Relaxed structures: Pnma SrY2O4(100) on R-3m RbDyS2(0001)

2 cells of SrY2O4(100) on 6 of RbDyS2(0001), with [010] along [1-100]; the film is strained by +2.8% and +2.0% in the plane and −1.7% along its normal. The learned potential PET-MAD placed the film on the substrate, for up to three pairs of terminations. DFT then relaxed up to 6 Å on each side of the interface, with the rest of the substrate held and the rest of the film rigid, and the same atoms of each slab alone.

The interface (18 Dy, 64 O, 18 Rb, 36 S, 16 Sr and 32 Y atoms), relaxed in r2SCAN+rVV10:
184
Lattice="-6.0619 -3.4999 0 6.0619 -10.4996 0 0 0 56" pbc="T T F"
Rb 1.995 -10.515 6.639
Rb -0.026 -7.015 6.639
Rb -2.046 -3.515 6.639
S 0.002 -11.662 8.713
S 4.03 -11.67 8.688
S -2.018 -8.162 8.713
S 2.01 -8.171 8.688
S -4.039 -4.662 8.713
S -0.011 -4.671 8.688
Dy 4.052 -9.327 10.149
Dy 2.032 -5.827 10.149
Dy 0.011 -2.328 10.149
Dy 1.998 -12.844 10.191
Dy -0.023 -9.344 10.191
Dy -2.044 -5.844 10.191
S 2.032 -10.49 11.658
S 6.045 -10.506 11.657
S 0.011 -6.99 11.658
S 4.024 -7.006 11.657
S -2.01 -3.49 11.658
S 2.004 -3.507 11.657
Rb 0 -11.666 13.967
Rb -2.021 -8.166 13.967
Rb 2.021 -8.166 13.967
Rb -4.041 -4.666 13.967
Rb 0 -4.667 13.967
Rb -2.021 -1.167 13.967
S 0 -9.333 16.3
S 4.041 -9.333 16.3
S -2.021 -5.833 16.3
S 2.021 -5.833 16.3
S -4.041 -2.333 16.3
S 0 -2.333 16.3
Dy 2.021 -10.5 17.772
Dy 0 -7 17.772
Dy 4.041 -7 17.772
Dy -2.021 -3.5 17.772
Dy 2.021 -3.5 17.772
Dy 0 0 17.772
S 0 -11.666 19.243
S -2.021 -8.166 19.243
S 2.021 -8.166 19.243
S -4.041 -4.666 19.243
S 0 -4.667 19.243
S -2.021 -1.167 19.243
Rb 0 -9.333 21.576
Rb 4.041 -9.333 21.576
Rb -2.021 -5.833 21.576
Rb 2.021 -5.833 21.576
Rb -4.041 -2.333 21.576
Rb 0 -2.333 21.576
S 2.024 -10.47 23.854
S -0.035 -7.003 23.949
S 4.025 -6.971 23.924
S -6.033 -3.5 23.87
S -2.006 -3.535 23.898
S 2.03 -3.532 23.966
Dy 2.008 -8.17 25.33
Dy -2.013 -1.164 25.296
Dy 0.022 -11.658 25.363
Dy -4.032 -4.651 25.415
Dy -0.022 -4.679 25.417
Dy -2.023 -8.188 25.497
S 2.057 -12.797 26.77
S 4.077 -9.336 26.789
S -0.002 -2.317 26.801
S 0.034 -9.375 26.879
S -2.064 -5.87 26.984
S 1.962 -5.812 26.965
Rb 2.108 -8.3 28.957
Sr 1.651 -3.414 28.981
Rb -1.983 -1.169 29.086
Rb 0.293 -12.161 29.411
Sr -1.094 -5.802 29.968
O -0.524 -3.298 30.293
O -3.618 -5.094 30.352
O -1.735 -8.111 31.092
O 1.14 -6.484 31.051
O 2.381 -12.002 31.487
O 5.467 -10.297 31.528
Y -2.572 -3.449 31.588
Y 0.532 -1.757 31.64
Y 3.423 -6.692 31.682
Y 0.403 -8.565 31.815
O -0.499 -10.562 32.13
O 2.605 -8.737 32.089
O -1.487 -5.211 32.516
Y 3.665 -10.668 32.831
O 1.478 -3.392 32.799
Y 0.632 -12.448 32.926
Y -2.446 -7.096 33.079
Y 0.619 -5.358 33.088
O -4.246 -3.897 33.077
O -1.297 -2.172 33.05
O 2.933 -5.884 33.564
O -0.088 -7.667 33.654
O 1.749 -10.862 34.339
O 4.799 -9.148 34.353
Sr -0.765 -10.013 34.815
Sr 2.292 -8.271 34.807
Sr -2.331 -3.765 34.833
Sr 0.69 -2.027 34.851
O -2.741 -6.533 35.19
O 0.263 -4.803 35.188
O -4.635 -3.3 35.99
O -1.604 -1.55 35.99
Y 2.17 -11.575 36.514
Y 5.201 -9.826 36.514
O 0.277 -8.307 36.532
O 3.308 -6.557 36.532
Y -0.854 -6.335 36.459
Y 2.177 -4.585 36.459
O 0.02 -11.353 37.12
O 3.05 -9.603 37.12
O -1.911 -4.517 37.375
O 1.121 -2.767 37.375
Y -1.034 -9.532 38.037
Y 1.997 -7.782 38.037
O -2.165 -7.56 37.964
O 0.866 -5.81 37.964
Y -4.06 -4.296 37.983
Y -1.029 -2.546 37.983
O -3.319 -2.072 38.507
O -0.288 -0.322 38.507
O 0.875 -9.342 39.335
O 3.905 -7.592 39.335
Sr 0.41 -12.048 39.694
Sr 3.441 -10.298 39.694
Sr -1.107 -5.925 39.731
Sr 1.924 -4.175 39.731
O -3.67 -4.967 40.09
O -0.639 -3.217 40.09
O -1.803 -8.196 40.919
O 1.228 -6.446 40.919
Y 0.487 -8.67 41.443
Y 3.518 -6.92 41.443
Y -2.548 -3.407 41.386
Y 0.483 -1.657 41.386
O 2.381 -11.936 41.462
O 5.412 -10.186 41.462
O -0.394 -10.641 42.05
O 2.637 -8.891 42.05
O -1.494 -5.228 42.303
O 1.537 -3.478 42.303
Y -2.375 -7.2 42.912
Y 0.656 -5.45 42.912
O -4.268 -3.933 42.893
O -1.237 -2.183 42.893
Y 0.66 -12.461 42.967
Y 3.691 -10.712 42.967
O -0.087 -7.674 43.435
O 2.944 -5.924 43.435
O 1.794 -10.926 44.25
O 4.825 -9.176 44.25
Sr -0.838 -9.878 44.647
Sr 2.193 -8.128 44.647
Sr -2.255 -3.917 44.631
Sr 0.776 -2.167 44.631
O -2.787 -6.49 45.025
O 0.244 -4.74 45.025
O -4.635 -3.292 45.886
O -1.604 -1.542 45.886
Y 2.136 -11.524 46.324
Y 5.167 -9.774 46.324
O 0.299 -8.338 46.392
O 3.33 -6.588 46.392
Y -0.871 -6.308 46.54
Y 2.16 -4.558 46.54
O 0.028 -11.373 46.917
O 3.059 -9.623 46.917
O -1.994 -4.365 47.181
O 1.037 -2.615 47.181
Y -4.096 -4.224 47.734
Y -1.065 -2.474 47.734
O -2.127 -7.632 47.766
O 0.904 -5.883 47.766
Y -1.044 -9.508 47.916
Y 1.987 -7.758 47.916
O -3.35 -2.023 48.453
O -0.319 -0.273 48.453
O 1.004 -9.559 49.111
O 4.035 -7.809 49.111
Sr 0.333 -11.906 49.346
Sr 3.364 -10.157 49.346

The strained slab of Pnma SrY2O4(100) alone (64 O, 16 Sr and 32 Y atoms), relaxed in r2SCAN+rVV10:
112
Lattice="-6.0619 -3.4999 0 6.0619 -10.4996 0 0 0 33.6" pbc="T T F"
Sr -1.17 -5.79 7.201
Sr 1.861 -4.041 7.201
O -3.543 -5.182 7.397
O -0.512 -3.432 7.397
O -1.822 -8.161 8.054
O 1.209 -6.412 8.054
Y -2.556 -3.391 8.611
Y 0.475 -1.642 8.611
O 2.424 -12.018 8.742
O 5.455 -10.269 8.742
Y 0.458 -8.612 8.789
Y 3.489 -6.862 8.789
O -0.472 -10.5 9.328
O 2.558 -8.75 9.328
O -1.473 -5.268 9.588
O 1.558 -3.518 9.588
Y 0.648 -12.444 9.975
Y 3.679 -10.694 9.975
O -4.242 -3.972 10.116
O -1.212 -2.222 10.116
Y -2.396 -7.168 10.201
Y 0.635 -5.418 10.201
O -0.083 -7.674 10.628
O 2.948 -5.924 10.628
O 1.762 -10.873 11.483
O 4.793 -9.123 11.483
Sr -0.73 -10.054 11.899
Sr 2.301 -8.304 11.899
Sr -2.344 -3.764 11.884
Sr 0.687 -2.014 11.884
O -2.751 -6.551 12.256
O 0.28 -4.801 12.256
O -4.632 -3.305 13.077
O -1.601 -1.555 13.077
Y -0.851 -6.341 13.546
Y 2.18 -4.591 13.546
Y 2.173 -11.581 13.601
Y 5.204 -9.831 13.601
O 0.28 -8.312 13.619
O 3.311 -6.562 13.619
O 0.022 -11.358 14.207
O 3.053 -9.608 14.207
O -1.908 -4.522 14.463
O 1.123 -2.772 14.463
Y -1.031 -9.537 15.124
Y 2 -7.787 15.124
O -2.163 -7.566 15.051
O 0.868 -5.816 15.051
Y -4.058 -4.302 15.07
Y -1.027 -2.552 15.07
O -3.316 -2.077 15.595
O -0.285 -0.327 15.595
O 0.877 -9.347 16.423
O 3.908 -7.598 16.423
Sr 0.413 -12.054 16.782
Sr 3.444 -10.304 16.782
Sr -1.104 -5.93 16.819
Sr 1.927 -4.18 16.819
O -3.667 -4.973 17.177
O -0.636 -3.223 17.177
O -1.8 -8.201 18.006
O 1.231 -6.451 18.006
O 2.384 -11.941 18.549
O 5.415 -10.191 18.549
Y 0.49 -8.676 18.53
Y 3.521 -6.926 18.53
Y -2.545 -3.412 18.474
Y 0.486 -1.663 18.474
O -0.391 -10.647 19.137
O 2.639 -8.897 19.137
O -1.491 -5.234 19.39
O 1.54 -3.484 19.39
Y -2.372 -7.205 19.999
Y 0.659 -5.455 19.999
O -4.265 -3.938 19.981
O -1.234 -2.188 19.981
Y 0.663 -12.467 20.054
Y 3.694 -10.717 20.054
O -0.084 -7.679 20.523
O 2.947 -5.929 20.523
O 1.797 -10.931 21.337
O 4.828 -9.181 21.337
Sr -0.835 -9.883 21.734
Sr 2.196 -8.133 21.734
Sr -2.252 -3.923 21.719
Sr 0.779 -2.173 21.719
O -2.784 -6.495 22.113
O 0.247 -4.745 22.113
O -4.632 -3.297 22.973
O -1.601 -1.547 22.973
Y 2.139 -11.529 23.412
Y 5.17 -9.779 23.412
O 0.302 -8.343 23.479
O 3.333 -6.593 23.479
Y -0.868 -6.313 23.628
Y 2.163 -4.563 23.628
O 0.031 -11.378 24.004
O 3.062 -9.628 24.004
O -1.991 -4.37 24.268
O 1.04 -2.62 24.268
Y -4.094 -4.229 24.822
Y -1.063 -2.479 24.822
O -2.124 -7.638 24.853
O 0.907 -5.888 24.853
Y -1.041 -9.513 25.004
Y 1.99 -7.763 25.004
O -3.347 -2.028 25.541
O -0.316 -0.278 25.541
O 1.007 -9.564 26.198
O 4.038 -7.814 26.198
Sr 0.336 -11.912 26.433
Sr 3.367 -10.162 26.433
